Relaxed structures from a DFT study of interstitial H in amorphous In-Ga oxide (In:Ga = 1:1)

They can include metastable forms and reference structures, such as a clean host or a free molecule. Learned potentials proposed many of the starting structures, and made any amorphous part.

A periodic cell (Ga36HIn36O108, charge +1), relaxed in r2SCAN:
181
Lattice="13.2056 0 0 0 13.2056 0 0 0 13.2056" pbc="T T T"
Ga 1.824 6.45 0.165
In 10.536 4.618 0.447
O 6.39 8.413 0.548
In 0.982 3.28 0.622
Ga 12.532 8.865 0.625
O 7.175 3.365 0.715
O 4.408 3.241 0.841
Ga 5.813 4.543 0.806
O 9.074 6.287 0.907
O 2.977 7.592 1.033
Ga 2.462 9.355 1.02
In 6.626 12.727 1.039
O 9.683 2.615 1.163
O 1.599 5.135 1.442
O 11.887 11.045 1.37
O 1.734 11.938 1.432
O 4.589 0.134 1.553
In 11.342 1.467 1.624
Ga 7.577 9.372 1.647
O 0.739 9.454 1.683
O 7.826 11.197 1.741
O 2.135 1.882 1.852
O 5.401 5.906 1.922
O 9.368 9.068 1.862
Ga 3.978 1.859 2.029
In 4.887 7.985 2.023
Ga 10.136 7.273 2.115
O 11.796 8.144 2.14
O 11.147 5.471 2.207
O 3.805 9.89 2.155
In 9.862 11.117 2.327
O 12.873 2.75 2.427
Ga 0.228 11.533 2.419
In 8.074 2.624 2.522
O 10.173 0.014 2.606
O 7.043 0.845 2.707
In 3.647 11.857 2.677
O 12.891 0.08 2.941
Ga 0.869 1.493 3.145
O 6.559 8.852 3.095
O 6.921 4.213 3.348
In 2.295 5.791 3.367
Ga 13.049 8.694 3.411
In 11.986 4.332 3.67
Ga 5.464 5.43 3.705
O 4.475 1.842 3.829
O 4.019 7.098 3.773
O 9.377 7.054 3.8
O 1.009 7.406 3.909
O 9.562 3.353 3.959
O 3.879 4.502 4.046
O 0.229 10.514 4.008
Ga 5.915 0.671 4.153
In 8.529 5.223 4.155
O 2.281 12.355 4.181
O 5.073 12.203 4.33
In 11.184 13.162 4.428
O 10.414 11.092 4.497
O 0.774 4.761 4.56
Ga 7.114 8.355 4.742
O 1.585 1.814 4.778
O 6.641 6.53 4.769
O 11.957 2.603 4.998
O 11.855 8.661 4.961
O 11.471 5.798 5.193
Ga 4.176 3.179 5.325
Ga 10.274 7.678 5.317
O 7.614 11.713 5.278
Ga 2.687 0.487 5.434
Ga 1.577 11.071 5.448
Ga 10.164 2.543 5.526
O 8.7 8.914 5.482
O 9.64 0.773 5.593
In 3.944 8.082 5.573
Ga 5.859 11.124 5.637
O 6.732 1.204 5.713
In 0.179 6.604 5.684
O 5.764 9.255 5.724
Ga 12.016 10.482 5.655
O 12.499 12.405 5.782
O 2.849 9.802 5.93
Ga 9.101 10.666 5.871
In 0.622 3.25 6.033
O 5.823 3.83 5.997
O 8.721 5.235 6.167
Ga 8.086 0.109 6.4
O 3.845 1.548 6.359
O 2.263 6.899 6.366
O 0.367 10.352 6.742
O 2.959 3.89 6.761
In 6.753 5.674 6.768
O 2.135 12.478 6.755
O 4.806 6.605 7.007
Ga 6.627 2.574 7.133
In 10.658 5.188 7.114
O 10.425 7.325 7.103
O 10.682 10.346 7.073
O 10.175 3.111 7.235
Ga 3.226 5.648 7.372
O 5.479 11.67 7.38
O 0.414 1.871 7.539
O 12.915 4.738 7.511
O 0.021 7.679 7.506
O 8.62 11.781 7.514
In 1.701 8.951 7.617
In 13.094 13.09 7.642
O 7.892 1.336 7.959
Ga 3.454 2.33 8.074
O 7.319 7.255 8.053
In 3.571 12.029 8.242
O 7.294 4.196 8.287
H 8.255 4.355 8.323
O 11.052 0.031 8.383
O 5.263 2.646 8.416
In 11.428 8.617 8.389
O 3.543 8.784 8.602
Ga 10.264 11.588 8.578
In 5.462 7.992 8.704
In 9.844 1.744 8.803
In 7.003 11.322 8.9
O 9.77 5.521 8.98
In 0.488 6.191 8.989
In 13.138 3.174 9.14
O 2.54 5.761 9.057
O 3.574 0.692 9.161
Ga 8.686 7.038 9.243
O 0.938 12.381 9.296
O 2.216 2.902 9.353
O 9.664 8.529 9.56
O 11.549 10.533 9.62
O 1.131 9.513 9.69
O 11.078 3.267 9.801
O 6.387 9.569 9.761
In 5.944 1.47 9.94
O 5.244 6.306 9.894
O 12.328 7.406 9.906
Ga 0.089 10.965 10.11
O 3.828 11.21 10.107
O 8.938 11.452 10.056
In 6.44 4.694 10.34
O 6.383 12.723 10.264
In 1.817 0.979 10.416
O 13.068 1.522 10.434
O 0.521 4.717 10.477
Ga 2.432 4.428 10.563
Ga 10.168 4.808 10.601
In 3.001 9.381 10.6
O 7.252 2.86 10.716
O 8.127 6.06 10.802
O 9.681 1.066 10.867
O 4.349 4.011 10.959
In 9.87 9.736 11.225
Ga 8.934 12.694 11.477
In 11.483 2.083 11.617
Ga 4.473 6.469 11.56
O 4.478 8.327 11.623
In 4.568 12.501 11.556
Ga 12.127 7.219 11.665
O 4.988 1.319 11.837
O 10.999 5.843 11.902
O 2.737 5.927 11.867
In 6.186 9.581 11.882
O 9.688 3.67 11.965
O 0.002 11.41 11.965
O 2.563 13.095 12.011
O 2.15 2.916 12.1
O 8.18 8.944 12.089
Ga 3.99 2.77 12.275
O 11.444 8.846 12.358
O 10.045 11.508 12.433
In 8.223 2.332 12.463
O 5.955 5.672 12.49
O 2.447 10.127 12.557
In 7.788 6.956 12.678
O 7.894 0.301 12.778
Ga 1.649 11.775 12.801
O 0.297 7.396 12.922
O 5.666 11.343 12.865
Ga 11.723 11.961 12.938
O 11.872 0.545 13.074
O 12.224 3.305 13.146

A periodic cell (Ga36HIn36O108, charge +1), relaxed in HSE06:
181
Lattice="13.2056 0 0 0 13.2056 0 0 0 13.2056" pbc="T T T"
Ga 1.845 6.448 0.178
In 10.553 4.622 0.435
In 0.981 3.304 0.64
O 6.39 8.433 0.551
Ga 12.547 8.802 0.617
O 7.193 3.406 0.715
O 4.434 3.226 0.841
Ga 5.806 4.556 0.81
O 9.105 6.311 0.873
O 2.995 7.619 1.003
Ga 2.461 9.373 1.008
In 6.634 12.739 1.014
O 9.679 2.621 1.171
O 11.878 11.065 1.389
O 1.727 11.92 1.426
O 1.617 5.149 1.468
O 4.597 0.131 1.57
In 11.328 1.47 1.629
O 0.733 9.432 1.666
Ga 7.571 9.384 1.66
O 7.829 11.208 1.721
O 2.135 1.9 1.867
O 5.385 5.914 1.93
O 9.355 9.073 1.892
Ga 3.981 1.858 2.032
In 4.881 7.992 2.024
Ga 10.127 7.269 2.123
O 11.79 8.132 2.137
O 3.81 9.905 2.132
O 11.143 5.452 2.202
In 9.86 11.112 2.332
O 12.859 2.745 2.422
Ga 0.223 11.534 2.421
In 8.061 2.652 2.518
O 10.189 0.002 2.603
O 7.043 0.868 2.679
In 3.658 11.855 2.681
O 12.898 0.077 2.954
Ga 0.858 1.5 3.141
O 6.56 8.833 3.093
O 6.923 4.242 3.342
In 2.297 5.787 3.404
Ga 13.044 8.687 3.409
In 11.999 4.355 3.668
Ga 5.465 5.442 3.709
O 4.499 1.861 3.821
O 9.391 7.018 3.81
O 4.003 7.117 3.771
O 0.978 7.379 3.911
O 9.514 3.349 3.978
O 0.242 10.502 3.997
Ga 5.924 0.673 4.134
O 3.89 4.523 4.087
In 8.513 5.215 4.199
O 2.308 12.335 4.191
O 5.11 12.193 4.298
In 11.178 13.13 4.418
O 10.413 11.079 4.491
O 0.774 4.746 4.572
Ga 7.106 8.347 4.747
O 1.544 1.794 4.789
O 6.63 6.527 4.794
O 11.945 2.639 4.977
O 11.844 8.665 4.95
O 11.483 5.789 5.212
Ga 4.201 3.178 5.34
Ga 10.281 7.668 5.319
O 7.642 11.697 5.275
Ga 2.655 0.483 5.445
Ga 1.592 11.049 5.445
Ga 10.164 2.541 5.515
O 8.7 8.896 5.476
O 9.662 0.769 5.579
In 3.947 8.066 5.586
Ga 5.884 11.122 5.611
O 6.735 1.172 5.709
In 0.185 6.591 5.696
O 5.756 9.259 5.699
Ga 12.019 10.469 5.658
O 12.48 12.392 5.782
O 2.84 9.767 5.94
Ga 9.11 10.644 5.87
In 0.572 3.234 6.029
O 5.855 3.812 6.01
O 8.707 5.239 6.199
O 3.826 1.544 6.341
O 2.271 6.866 6.35
Ga 8.109 0.102 6.386
O 0.372 10.34 6.723
O 3.007 3.883 6.789
In 6.743 5.672 6.799
O 2.144 12.452 6.755
O 4.808 6.611 7.023
Ga 6.639 2.546 7.135
In 10.644 5.186 7.127
O 10.444 7.315 7.104
O 10.678 10.334 7.072
O 10.205 3.111 7.221
Ga 3.233 5.644 7.381
O 5.504 11.652 7.355
O 0.389 1.869 7.54
O 12.917 4.731 7.517
O 0.038 7.677 7.503
O 8.616 11.771 7.515
In 1.696 8.961 7.628
In 13.063 13.093 7.624
O 7.946 1.355 7.922
Ga 3.454 2.334 8.07
O 7.306 7.253 8.082
In 3.63 12.05 8.196
O 7.259 4.211 8.33
O 11.039 0.017 8.371
O 5.275 2.57 8.402
H 8.215 4.378 8.384
In 11.423 8.597 8.397
O 3.528 8.756 8.614
Ga 10.252 11.578 8.577
In 5.456 7.995 8.731
In 9.876 1.744 8.786
In 7.006 11.336 8.899
O 9.746 5.504 8.998
In 0.502 6.182 8.973
O 3.514 0.682 9.115
O 2.537 5.752 9.057
In 13.169 3.176 9.151
Ga 8.67 7.029 9.274
O 0.85 12.391 9.286
O 2.222 2.892 9.369
O 9.677 8.502 9.583
O 11.53 10.514 9.615
O 1.13 9.533 9.689
O 11.106 3.254 9.792
O 6.366 9.598 9.759
O 5.233 6.321 9.918
O 12.354 7.399 9.893
In 5.947 1.515 9.992
Ga 0.062 10.96 10.112
O 3.784 11.232 10.065
O 8.929 11.467 10.062
O 6.306 12.749 10.189
In 1.795 0.92 10.355
In 6.432 4.725 10.381
O 13.089 1.549 10.459
O 0.528 4.727 10.463
Ga 2.435 4.426 10.578
Ga 10.223 4.778 10.588
In 2.998 9.407 10.586
O 9.712 1.075 10.849
O 7.237 2.891 10.768
O 8.088 6.092 10.825
O 4.359 3.997 10.951
In 9.871 9.729 11.229
In 4.547 12.5 11.512
Ga 8.981 12.712 11.478
In 11.501 2.082 11.623
Ga 4.468 6.511 11.575
Ga 12.139 7.208 11.646
O 4.481 8.366 11.607
O 4.942 1.311 11.829
O 11.024 5.826 11.884
O 2.751 5.934 11.877
In 6.191 9.598 11.881
O 9.714 3.664 11.961
O 13.2 11.425 11.963
O 2.544 13.091 11.978
O 2.153 2.992 12.14
O 8.173 8.957 12.081
Ga 3.977 2.78 12.28
O 11.461 8.831 12.348
O 10.065 11.503 12.413
In 8.242 2.355 12.486
O 5.939 5.702 12.509
O 2.438 10.138 12.544
O 7.895 0.319 12.743
In 7.783 6.979 12.69
O 5.677 11.378 12.817
Ga 1.643 11.781 12.794
O 0.297 7.356 12.919
Ga 11.729 11.959 12.956
O 11.834 0.547 13.083
O 12.233 3.308 13.147

A periodic cell (Ga36In36O108), relaxed in r2SCAN:
180
Lattice="13.2056 0 0 0 13.2056 0 0 0 13.2056" pbc="T T T"
O 12.212 3.317 0.008
Ga 1.827 6.444 0.164
In 10.513 4.637 0.495
In 1.009 3.268 0.625
O 6.375 8.434 0.566
Ga 12.531 8.824 0.622
O 4.4 3.255 0.822
O 7.132 3.306 0.77
Ga 5.827 4.554 0.832
O 9.12 6.39 0.869
O 2.975 7.58 1.032
Ga 2.454 9.34 1.04
In 6.569 12.756 1.021
O 9.655 2.579 1.134
O 11.856 11.055 1.397
O 1.72 11.897 1.427
O 4.554 0.133 1.531
O 1.577 5.134 1.451
In 11.344 1.495 1.626
Ga 7.502 9.46 1.649
O 0.709 9.416 1.706
O 2.149 1.856 1.848
O 9.32 9.219 1.807
O 7.771 11.273 1.781
Ga 3.991 1.869 2.013
O 5.435 5.858 2.035
Ga 9.998 7.495 2.078
In 4.887 7.938 2.054
O 11.766 8.033 2.101
O 3.826 9.907 2.114
In 9.819 11.235 2.349
O 12.921 2.701 2.439
Ga 0.217 11.495 2.426
O 10.787 5.189 2.472
In 8.105 2.545 2.558
O 10.165 0.095 2.659
O 7.005 0.82 2.732
In 3.638 11.85 2.682
O 12.904 0.047 2.945
O 6.533 8.902 3.106
Ga 0.909 1.429 3.155
O 7.206 4.287 3.358
In 2.327 5.811 3.374
Ga 12.981 8.65 3.429
In 12.092 4.191 3.728
O 3.827 7.263 3.729
O 4.498 1.879 3.807
Ga 5.67 5.27 3.788
O 9.321 7.2 3.774
In 9.024 5.15 3.936
O 0.862 7.3 3.909
O 9.627 3.094 3.994
O 0.211 10.479 4.015
O 3.942 4.554 4.054
Ga 5.916 0.702 4.212
O 2.26 12.318 4.18
O 5.017 12.259 4.393
In 11.233 0.017 4.46
O 10.385 11.152 4.499
O 0.846 4.67 4.566
Ga 7.074 8.371 4.745
O 1.631 1.765 4.783
O 6.487 6.617 4.826
O 11.755 8.707 4.917
O 12.019 2.413 5.041
O 11.496 5.629 5.198
Ga 4.147 3.183 5.314
Ga 10.149 7.815 5.324
O 7.569 11.78 5.31
Ga 2.72 0.425 5.451
O 8.63 9.004 5.507
Ga 1.565 11.027 5.458
Ga 10.217 2.446 5.602
In 3.978 8.04 5.593
O 9.677 0.686 5.734
O 6.766 1.287 5.741
In 0.165 6.486 5.718
Ga 11.997 10.49 5.653
Ga 5.828 11.149 5.67
O 5.747 9.289 5.751
O 12.519 12.389 5.801
O 5.801 3.86 5.885
O 2.84 9.763 5.935
Ga 9.079 10.751 5.88
O 8.805 5.334 5.953
In 0.707 3.197 6.081
O 3.851 1.535 6.352
O 2.255 6.859 6.365
Ga 8.048 0.142 6.469
In 6.875 5.668 6.705
O 0.345 10.3 6.738
O 2.943 3.867 6.767
O 2.139 12.426 6.761
O 4.817 6.581 7.04
O 10.429 7.359 7.047
In 10.569 5.189 7.098
O 10.665 10.375 7.072
Ga 6.65 2.718 7.153
O 10.219 3.104 7.264
Ga 3.234 5.632 7.385
O 5.46 11.681 7.417
O 12.97 4.707 7.502
O 0.001 7.643 7.492
O 8.594 11.776 7.547
O 0.444 1.84 7.595
In 1.701 8.902 7.601
In 13.049 13.085 7.67
O 7.831 1.316 8.05
O 7.378 7.259 8.028
Ga 3.455 2.288 8.088
O 7.347 4.208 8.129
In 3.535 11.965 8.273
O 11.023 0.056 8.437
O 5.246 2.652 8.432
In 11.433 8.613 8.385
O 3.551 8.762 8.592
Ga 10.254 11.6 8.598
In 5.485 7.962 8.669
In 9.775 1.789 8.854
In 6.996 11.282 8.915
O 10.091 5.734 9.035
In 0.464 6.178 8.994
O 3.537 0.649 9.145
In 13.082 3.174 9.147
O 2.531 5.758 9.066
Ga 8.752 7.036 9.2
O 0.908 12.394 9.316
O 2.232 2.899 9.372
O 9.664 8.572 9.544
O 11.551 10.538 9.618
O 1.162 9.537 9.664
O 11.024 3.278 9.842
O 6.362 9.54 9.758
In 6.051 1.423 9.863
O 5.36 6.306 9.895
O 12.418 7.501 9.94
In 6.523 4.635 10.025
Ga 0.089 10.951 10.116
O 3.817 11.167 10.142
O 8.935 11.455 10.084
O 6.382 12.682 10.278
In 1.803 0.986 10.417
O 13.059 1.564 10.49
O 0.488 4.709 10.479
Ga 2.399 4.431 10.567
Ga 10.092 4.862 10.631
In 3.007 9.311 10.605
O 7.276 2.855 10.691
O 8.23 5.968 10.747
O 9.66 1.078 10.916
O 4.361 4.144 10.991
In 9.851 9.738 11.238
Ga 4.504 6.315 11.523
In 4.558 12.522 11.533
Ga 8.919 12.698 11.504
O 4.47 8.225 11.605
O 4.976 1.356 11.737
In 11.453 2.119 11.651
Ga 12.12 7.215 11.666
O 2.705 5.936 11.852
In 6.119 9.54 11.88
O 9.666 3.705 12.009
O 11.024 5.83 11.951
O 8.135 8.904 12.027
O 13.192 11.394 11.975
O 2.547 13.082 12.01
O 2.171 2.931 12.098
Ga 4.027 2.817 12.234
O 11.418 8.837 12.376
In 8.197 2.356 12.478
O 10.024 11.508 12.467
O 5.991 5.701 12.56
In 7.77 6.93 12.617
O 2.411 10.076 12.557
O 7.852 0.313 12.778
O 5.646 11.339 12.842
Ga 1.651 11.742 12.791
O 0.288 7.38 12.93
Ga 11.716 11.958 12.954
O 11.858 0.546 13.084

A periodic cell (Ga36In36O108), relaxed in HSE06:
180
Lattice="13.2056 0 0 0 13.2056 0 0 0 13.2056" pbc="T T T"
O 12.224 3.325 0.009
Ga 1.856 6.439 0.172
In 10.528 4.638 0.495
In 1.012 3.289 0.636
O 6.375 8.463 0.569
Ga 12.552 8.753 0.611
O 4.436 3.234 0.817
O 7.161 3.357 0.765
Ga 5.823 4.568 0.831
O 9.148 6.414 0.857
O 2.992 7.608 1.001
Ga 2.451 9.358 1.029
In 6.573 12.77 0.996
O 9.65 2.576 1.143
O 11.841 11.091 1.423
O 1.712 11.881 1.423
O 4.562 0.128 1.543
O 1.606 5.143 1.469
In 11.332 1.496 1.63
O 0.702 9.394 1.686
Ga 7.488 9.483 1.663
O 9.303 9.241 1.835
O 7.77 11.294 1.772
O 2.151 1.878 1.86
Ga 3.995 1.866 2.015
O 5.421 5.864 2.04
Ga 9.985 7.523 2.083
In 4.879 7.944 2.052
O 11.759 8.027 2.098
O 3.826 9.921 2.097
O 12.907 2.694 2.432
In 9.814 11.248 2.37
Ga 0.21 11.501 2.431
O 10.784 5.141 2.478
In 8.096 2.576 2.556
O 10.185 0.096 2.672
O 7.001 0.853 2.702
In 3.648 11.849 2.685
O 12.916 0.047 2.965
O 6.532 8.883 3.103
Ga 0.902 1.44 3.152
O 7.218 4.32 3.353
In 2.325 5.806 3.408
Ga 12.977 8.645 3.429
In 12.1 4.184 3.731
O 3.8 7.282 3.72
O 4.515 1.892 3.801
Ga 5.677 5.281 3.787
O 9.35 7.184 3.78
O 0.826 7.271 3.917
O 9.586 3.092 4.019
In 9.037 5.146 3.957
O 0.229 10.469 4.003
O 3.956 4.571 4.085
Ga 5.927 0.706 4.196
O 2.29 12.297 4.191
O 5.055 12.25 4.355
In 11.238 0.011 4.464
O 10.381 11.157 4.501
O 0.847 4.646 4.568
O 1.6 1.746 4.793
O 6.467 6.621 4.847
Ga 7.054 8.371 4.753
O 11.737 8.728 4.898
O 12.01 2.413 5.029
O 11.512 5.584 5.224
Ga 4.168 3.178 5.323
Ga 10.143 7.838 5.326
O 7.588 11.775 5.311
Ga 2.69 0.417 5.463
O 8.618 9.003 5.501
Ga 1.576 11.003 5.454
Ga 10.217 2.444 5.601
In 3.97 8.022 5.594
Ga 5.847 11.151 5.643
O 9.693 0.684 5.735
O 6.765 1.265 5.739
In 0.168 6.459 5.733
O 5.726 9.297 5.723
Ga 11.996 10.487 5.66
O 12.506 12.381 5.809
O 5.821 3.842 5.897
O 2.824 9.723 5.946
Ga 9.083 10.747 5.881
O 8.786 5.353 5.964
In 0.688 3.185 6.085
O 3.832 1.528 6.338
O 2.258 6.817 6.343
Ga 8.063 0.145 6.465
In 6.863 5.668 6.722
O 0.346 10.287 6.72
O 2.968 3.852 6.781
O 2.153 12.395 6.759
O 10.458 7.356 7.034
In 10.54 5.194 7.098
O 4.812 6.59 7.051
O 10.657 10.368 7.071
Ga 6.655 2.706 7.168
O 10.224 3.113 7.258
Ga 3.239 5.62 7.382
O 5.481 11.661 7.392
O 13.011 4.699 7.508
O 0.02 7.637 7.49
O 0.415 1.842 7.602
In 1.692 8.913 7.613
O 8.587 11.771 7.551
In 13.012 13.096 7.664
O 7.871 1.339 8.031
Ga 3.452 2.283 8.085
O 7.361 7.253 8.056
O 7.296 4.218 8.156
In 3.589 11.983 8.232
O 11.005 0.044 8.434
O 5.252 2.58 8.425
In 11.431 8.588 8.395
O 3.529 8.731 8.607
Ga 10.24 11.587 8.599
In 5.47 7.961 8.69
In 9.804 1.789 8.843
In 6.997 11.286 8.91
O 10.051 5.715 9.032
In 0.496 6.171 8.98
O 3.472 0.636 9.104
O 2.545 5.746 9.064
In 13.107 3.185 9.163
Ga 8.731 7.028 9.232
O 0.821 12.406 9.312
O 2.24 2.888 9.388
O 9.677 8.545 9.565
O 11.532 10.517 9.613
O 1.153 9.551 9.667
O 11.04 3.276 9.839
O 6.341 9.56 9.752
In 6.071 1.453 9.905
O 5.369 6.321 9.921
O 12.43 7.471 9.921
In 6.522 4.654 10.055
Ga 0.062 10.948 10.119
O 3.778 11.186 10.102
O 8.925 11.462 10.091
O 6.312 12.695 10.206
In 1.777 0.94 10.37
O 13.076 1.596 10.513
O 0.51 4.722 10.47
Ga 2.417 4.428 10.576
Ga 10.111 4.848 10.629
In 3.001 9.338 10.594
O 7.266 2.879 10.736
O 8.225 5.97 10.776
O 9.684 1.086 10.903
O 4.381 4.132 10.989
In 9.853 9.728 11.243
Ga 4.51 6.36 11.537
In 4.538 12.518 11.494
Ga 8.963 12.71 11.505
Ga 12.131 7.194 11.645
O 4.471 8.264 11.588
O 4.944 1.343 11.721
In 11.465 2.128 11.656
O 11.034 5.818 11.944
O 2.732 5.938 11.86
In 6.127 9.552 11.877
O 9.691 3.696 12.014
O 8.13 8.898 12.011
O 13.183 11.409 11.976
O 2.53 13.077 11.98
O 2.182 2.989 12.133
Ga 4.025 2.819 12.232
O 11.44 8.817 12.364
O 10.044 11.5 12.445
In 8.215 2.37 12.498
O 2.403 10.089 12.546
O 5.984 5.741 12.581
In 7.776 6.941 12.633
O 7.851 0.326 12.744
O 5.658 11.367 12.797
Ga 1.642 11.749 12.788
O 0.292 7.331 12.921
Ga 11.719 11.959 12.974
O 11.82 0.552 13.089

A periodic cell (Ga36HIn36O108, charge +1), relaxed in r2SCAN:
181
Lattice="13.2056 0 0 0 13.2056 0 0 0 13.2056" pbc="T T T"
Ga 1.821 6.46 0.173
In 10.558 4.617 0.484
O 6.406 8.403 0.565
Ga 12.521 8.896 0.637
In 1 3.279 0.652
O 7.175 3.375 0.721
Ga 5.804 4.547 0.815
O 4.405 3.237 0.858
O 9.08 6.263 0.963
Ga 2.466 9.361 1.034
In 6.631 12.722 1.05
O 2.971 7.597 1.05
O 9.695 2.639 1.23
O 11.9 11.038 1.355
O 1.61 5.141 1.454
O 1.748 11.945 1.452
O 4.592 0.127 1.567
In 11.354 1.477 1.631
Ga 7.576 9.357 1.674
O 0.742 9.47 1.698
O 7.819 11.185 1.756
O 2.136 1.875 1.877
O 5.378 5.899 1.939
O 9.37 9.063 1.853
Ga 3.981 1.851 2.041
In 4.894 7.981 2.028
Ga 10.142 7.275 2.136
O 11.188 5.492 2.241
O 11.792 8.171 2.158
O 3.814 9.89 2.167
In 9.865 11.106 2.3
Ga 0.235 11.521 2.421
In 8.066 2.639 2.539
O 12.873 2.748 2.484
O 10.184 13.198 2.592
O 7.042 0.852 2.713
In 3.655 11.852 2.7
O 12.896 0.069 2.952
O 6.568 8.836 3.124
Ga 0.869 1.484 3.171
O 6.918 4.223 3.369
In 2.301 5.806 3.372
Ga 13.045 8.698 3.426
In 11.996 4.359 3.711
Ga 5.456 5.432 3.717
O 4.472 1.837 3.845
O 4.019 7.105 3.787
O 9.381 7.062 3.816
O 1.024 7.428 3.917
O 9.538 3.369 4.002
O 0.216 10.514 4.026
O 3.872 4.506 4.069
Ga 5.921 0.671 4.161
In 8.519 5.237 4.187
O 2.283 12.36 4.198
O 5.081 12.204 4.346
In 11.177 13.107 4.416
O 10.421 11.057 4.493
O 0.775 4.8 4.595
O 1.578 1.816 4.807
O 6.629 6.527 4.782
Ga 7.127 8.349 4.775
O 11.867 8.634 5.012
O 11.96 2.711 5.081
Ga 4.181 3.18 5.338
O 11.467 5.869 5.27
O 7.628 11.699 5.29
Ga 2.695 0.495 5.449
Ga 10.286 7.624 5.354
Ga 10.163 2.52 5.529
O 8.715 8.889 5.536
Ga 1.582 11.084 5.472
O 9.654 0.75 5.58
In 3.965 8.09 5.585
O 6.746 1.202 5.715
In 0.204 6.65 5.699
O 5.775 9.261 5.745
Ga 12.029 10.479 5.659
Ga 5.867 11.129 5.655
O 12.512 12.409 5.79
O 2.865 9.816 5.938
Ga 9.116 10.652 5.886
O 5.836 3.82 6.001
In 0.665 3.281 6.068
O 8.774 5.426 6.196
Ga 8.096 0.1 6.408
O 3.844 1.563 6.381
O 2.276 6.926 6.389
O 2.955 3.908 6.776
In 6.734 5.663 6.771
O 0.376 10.34 6.758
O 2.142 12.489 6.772
O 4.809 6.608 7.034
Ga 6.638 2.562 7.147
O 10.71 10.375 7.083
O 10.044 3.114 7.223
In 10.716 5.114 7.151
O 10.409 7.398 7.208
Ga 3.227 5.665 7.398
O 5.483 11.686 7.394
O 12.911 4.759 7.547
O 0.049 7.693 7.541
O 8.627 11.771 7.526
O 0.388 1.908 7.566
In 1.746 8.963 7.628
In 13.068 13.131 7.654
O 7.327 7.328 7.94
O 7.875 1.307 7.97
Ga 3.462 2.353 8.098
O 7.317 4.204 8.269
H 8.274 4.389 8.309
In 3.577 12.065 8.263
O 11.031 0.065 8.373
O 5.273 2.671 8.428
In 11.593 8.749 8.432
Ga 9.016 7.247 8.565
O 3.564 8.763 8.63
Ga 10.265 11.614 8.596
In 5.501 7.999 8.732
In 9.807 1.77 8.842
O 9.762 5.577 8.95
In 7.01 11.332 8.914
In 0.488 6.202 9.038
O 2.542 5.771 9.082
O 3.598 0.723 9.193
In 13.083 3.195 9.176
O 0.957 12.453 9.299
O 2.208 2.918 9.361
O 9.727 8.649 9.465
O 11.601 10.617 9.628
O 1.145 9.565 9.682
O 11.009 3.314 9.781
O 6.377 9.591 9.779
In 5.924 1.456 9.942
O 5.318 6.31 9.911
O 12.355 7.446 9.949
Ga 0.135 11.036 10.128
O 3.806 11.226 10.118
O 8.943 11.453 10.075
O 6.375 12.715 10.282
In 1.814 1.023 10.447
In 6.481 4.668 10.354
O 13.053 1.556 10.474
O 0.52 4.722 10.509
Ga 2.429 4.426 10.586
In 3.01 9.387 10.614
O 7.28 2.808 10.689
Ga 9.937 4.909 10.669
O 9.684 1.046 10.877
O 4.359 4.02 10.971
O 8.216 5.724 10.994
In 9.848 9.715 11.228
Ga 8.94 12.691 11.501
In 11.452 2.144 11.627
Ga 4.479 6.454 11.554
O 4.476 8.317 11.628
In 4.575 12.494 11.576
Ga 12.107 7.209 11.7
O 5.001 1.319 11.859
O 10.967 5.848 11.934
O 2.734 5.933 11.874
In 6.198 9.547 11.903
O 9.772 3.591 12.011
O 8.178 8.85 12.041
O 0.019 11.441 11.981
O 2.572 13.109 12.023
O 2.162 2.915 12.113
Ga 4.004 2.772 12.286
O 11.434 8.854 12.367
In 8.221 2.338 12.469
O 5.925 5.689 12.522
O 10.035 11.484 12.455
O 2.454 10.137 12.572
In 7.822 6.879 12.673
O 7.905 0.304 12.804
Ga 1.665 11.791 12.821
O 0.284 7.402 12.95
O 5.682 11.328 12.871
Ga 11.717 11.976 12.931
O 11.834 0.559 13.068
O 12.249 3.3 13.201
